Relaxed structures: Ru(0001) on Sn-ended Zr2SnC(0001) (211 MAX structure)

The metal film is strained to fit the substrate, and the learned potential PET-MAD placed it. DFT then relaxed the substrate's upper half and the film's two nearest planes, with the rest of the film rigid.

The substrate's slab alone (18 C, 18 Sn and 36 Zr atoms), relaxed in r2SCAN+rVV10:
72
Lattice="8.4138 -2.9146 0 5.0483 8.7439 0 0 0 32.0165" pbc="T T F"
Zr 5.047 -0.967 5.5
Zr 8.412 -0.967 5.5
Zr 3.364 1.947 5.5
Zr 6.729 1.947 5.5
Zr 10.095 1.947 5.5
Zr 5.047 4.862 5.5
Zr 8.412 4.862 5.5
Zr 11.778 4.862 5.5
Zr 6.729 7.777 5.5
C 8.412 -2.91 6.723
C 3.364 0.004 6.723
C 6.729 0.004 6.723
C 10.095 0.004 6.723
C 5.047 2.919 6.723
C 8.412 2.919 6.723
C 11.778 2.919 6.723
C 6.729 5.834 6.723
C 10.095 5.834 6.723
Zr 6.73 -1.939 7.977
Zr 1.681 0.976 7.977
Zr 5.047 0.976 7.977
Zr 8.412 0.976 7.977
Zr 3.364 3.89 7.977
Zr 6.73 3.89 7.977
Zr 10.095 3.89 7.977
Zr 5.047 6.805 7.977
Zr 8.412 6.805 7.977
Sn 5.048 -0.972 10.399
Sn 8.414 -0.972 10.399
Sn 3.366 1.943 10.399
Sn 6.731 1.943 10.399
Sn 10.097 1.943 10.399
Sn 5.048 4.858 10.399
Sn 8.414 4.858 10.399
Sn 11.779 4.858 10.399
Sn 6.731 7.772 10.399
Zr 6.729 -1.931 12.814
Zr 1.673 0.978 12.811
Zr 5.048 0.981 12.807
Zr 8.403 0.972 12.81
Zr 3.364 3.895 12.8
Zr 6.725 3.894 12.806
Zr 10.094 3.897 12.799
Zr 5.045 6.814 12.809
Zr 8.407 6.812 12.805
C 3.357 0.009 14.05
C 8.406 2.919 14.045
C 11.778 2.924 14.046
C 10.089 5.84 14.048
C 8.408 -2.904 14.068
C 6.728 0.004 14.069
C 10.087 0.002 14.051
C 5.05 2.925 14.052
C 6.727 5.839 14.054
Zr 5.033 -0.961 15.297
Zr 8.413 -0.971 15.331
Zr 6.732 1.948 15.31
Zr 3.365 1.956 15.286
Zr 10.091 1.95 15.276
Zr 5.047 4.871 15.302
Zr 8.412 4.858 15.291
Zr 11.767 4.864 15.3
Zr 6.728 7.775 15.31
Sn 10.107 3.844 17.823
Sn 3.357 3.914 17.802
Sn 6.606 -1.919 17.895
Sn 1.84 0.916 17.887
Sn 5.028 1.004 17.859
Sn 8.545 0.977 17.911
Sn 6.725 3.87 17.889
Sn 8.402 6.717 17.853
Sn 4.972 6.827 17.908

The strained film alone (56 Ru atoms), relaxed in r2SCAN+rVV10:
56
Lattice="8.4138 -2.9146 0 5.0483 8.7439 0 0 0 32.0165" pbc="T T F"
Ru 7.37 -2.339 20.113
Ru 3.139 -0.732 20.091
Ru 5.688 -0.254 20.112
Ru 8.185 0.516 20.091
Ru 1.454 1.349 20.089
Ru 4.003 1.831 20.112
Ru 6.503 2.595 20.091
Ru 9.054 3.079 20.113
Ru 2.32 3.91 20.113
Ru 11.555 3.851 20.091
Ru 4.821 4.678 20.088
Ru 7.368 5.159 20.112
Ru 9.867 5.927 20.089
Ru 5.69 7.242 20.116
Ru 5.066 3.075 22.149
Ru 5.922 -1.787 22.154
Ru 8.429 -1.09 22.151
Ru 1.701 -0.251 22.152
Ru 4.242 0.298 22.154
Ru 6.748 0.992 22.152
Ru 9.288 1.545 22.156
Ru 2.557 2.378 22.154
Ru 7.607 3.628 22.155
Ru 10.114 4.325 22.151
Ru 12.655 4.877 22.156
Ru 3.381 5.157 22.151
Ru 5.921 5.705 22.155
Ru 8.428 6.404 22.152
Ru 7.36 -2.261 24.28
Ru 3.153 -0.804 24.28
Ru 5.677 -0.179 24.28
Ru 8.201 0.445 24.28
Ru 1.47 1.278 24.28
Ru 3.995 1.903 24.28
Ru 6.519 2.527 24.28
Ru 9.043 3.152 24.28
Ru 11.567 3.776 24.28
Ru 2.312 3.985 24.28
Ru 4.836 4.609 24.28
Ru 7.36 5.234 24.28
Ru 9.884 5.858 24.28
Ru 5.677 7.316 24.28
Ru 5.958 -1.775 26.408
Ru 8.482 -1.151 26.408
Ru 1.751 -0.318 26.408
Ru 4.275 0.307 26.408
Ru 6.799 0.931 26.408
Ru 9.323 1.556 26.408
Ru 2.592 2.389 26.408
Ru 5.116 3.013 26.408
Ru 7.641 3.638 26.408
Ru 10.165 4.262 26.408
Ru 12.689 4.887 26.408
Ru 3.434 5.095 26.408
Ru 5.958 5.72 26.408
Ru 8.482 6.344 26.408

The substrate's slab alone (18 C, 18 Sn and 36 Zr atoms), relaxed in r2SCAN+rVV10:
72
Lattice="8.4138 -2.9146 0 5.0483 8.7439 0 0 0 32.0165" pbc="T T F"
Zr 5.047 -0.967 5.5
Zr 8.412 -0.967 5.5
Zr 3.364 1.947 5.5
Zr 6.729 1.947 5.5
Zr 10.095 1.947 5.5
Zr 5.047 4.862 5.5
Zr 8.412 4.862 5.5
Zr 11.778 4.862 5.5
Zr 6.729 7.777 5.5
C 8.412 -2.91 6.723
C 3.364 0.004 6.723
C 6.729 0.004 6.723
C 10.095 0.004 6.723
C 5.047 2.919 6.723
C 8.412 2.919 6.723
C 11.778 2.919 6.723
C 6.729 5.834 6.723
C 10.095 5.834 6.723
Zr 6.73 -1.939 7.977
Zr 1.681 0.976 7.977
Zr 5.047 0.976 7.977
Zr 8.412 0.976 7.977
Zr 3.364 3.89 7.977
Zr 6.73 3.89 7.977
Zr 10.095 3.89 7.977
Zr 5.047 6.805 7.977
Zr 8.412 6.805 7.977
Sn 5.048 -0.972 10.399
Sn 8.414 -0.972 10.399
Sn 3.366 1.943 10.399
Sn 6.731 1.943 10.399
Sn 10.097 1.943 10.399
Sn 5.048 4.858 10.399
Sn 8.414 4.858 10.399
Sn 11.779 4.858 10.399
Sn 6.731 7.772 10.399
Zr 6.731 -1.943 12.805
Zr 1.683 0.971 12.805
Zr 5.048 0.971 12.805
Zr 8.414 0.972 12.805
Zr 3.366 3.886 12.805
Zr 6.731 3.886 12.805
Zr 10.097 3.886 12.805
Zr 5.048 6.801 12.805
Zr 8.414 6.801 12.805
C 0 0 14.052
C 3.365 0 14.052
C 6.731 0 14.052
C 1.683 2.914 14.052
C 5.048 2.914 14.052
C 8.414 2.914 14.052
C 3.365 5.829 14.052
C 6.731 5.829 14.052
C 10.097 5.829 14.052
Zr 5.048 -0.971 15.295
Zr 8.414 -0.971 15.295
Zr 3.366 1.943 15.295
Zr 6.731 1.944 15.295
Zr 10.097 1.943 15.295
Zr 5.048 4.858 15.295
Zr 8.414 4.858 15.295
Zr 11.78 4.858 15.295
Zr 6.731 7.773 15.295
Sn 6.731 -1.944 17.868
Sn 1.683 0.97 17.868
Sn 5.048 0.97 17.868
Sn 8.414 0.97 17.868
Sn 3.365 3.885 17.868
Sn 6.731 3.885 17.868
Sn 10.096 3.885 17.868
Sn 5.048 6.799 17.868
Sn 8.414 6.799 17.868

The strained film alone (56 Ru atoms), relaxed in r2SCAN+rVV10:
56
Lattice="8.4138 -2.9146 0 5.0483 8.7439 0 0 0 32.0165" pbc="T T F"
Ru 7.371 -2.404 20.233
Ru 3.164 -0.947 20.233
Ru 5.688 -0.322 20.233
Ru 8.212 0.303 20.233
Ru 1.481 1.135 20.233
Ru 4.005 1.76 20.233
Ru 6.53 2.384 20.233
Ru 9.054 3.009 20.233
Ru 11.578 3.634 20.233
Ru 2.323 3.842 20.233
Ru 4.847 4.466 20.233
Ru 7.371 5.091 20.233
Ru 9.895 5.715 20.233
Ru 5.688 7.173 20.233
Ru 5.934 -1.884 22.286
Ru 8.458 -1.259 22.286
Ru 1.727 -0.427 22.286
Ru 4.251 0.198 22.286
Ru 6.775 0.822 22.286
Ru 9.299 1.447 22.286
Ru 2.568 2.28 22.286
Ru 5.093 2.904 22.286
Ru 7.617 3.529 22.286
Ru 10.141 4.153 22.286
Ru 12.665 4.778 22.286
Ru 3.41 4.986 22.286
Ru 5.934 5.611 22.286
Ru 8.458 6.235 22.286
Ru 7.385 -2.398 24.41
Ru 3.178 -0.941 24.41
Ru 5.702 -0.317 24.41
Ru 8.226 0.308 24.41
Ru 1.495 1.141 24.41
Ru 4.019 1.765 24.41
Ru 6.543 2.39 24.41
Ru 9.067 3.014 24.41
Ru 11.591 3.639 24.41
Ru 2.336 3.847 24.41
Ru 4.86 4.472 24.41
Ru 7.384 5.096 24.41
Ru 9.909 5.721 24.41
Ru 5.702 7.178 24.41
Ru 5.982 -1.913 26.538
Ru 8.506 -1.288 26.538
Ru 1.775 -0.455 26.538
Ru 4.3 0.169 26.538
Ru 6.824 0.794 26.538
Ru 9.348 1.418 26.538
Ru 2.617 2.251 26.538
Ru 5.141 2.876 26.538
Ru 7.665 3.5 26.538
Ru 10.189 4.125 26.538
Ru 12.713 4.749 26.538
Ru 3.458 4.958 26.538
Ru 5.982 5.582 26.538
Ru 8.506 6.207 26.538
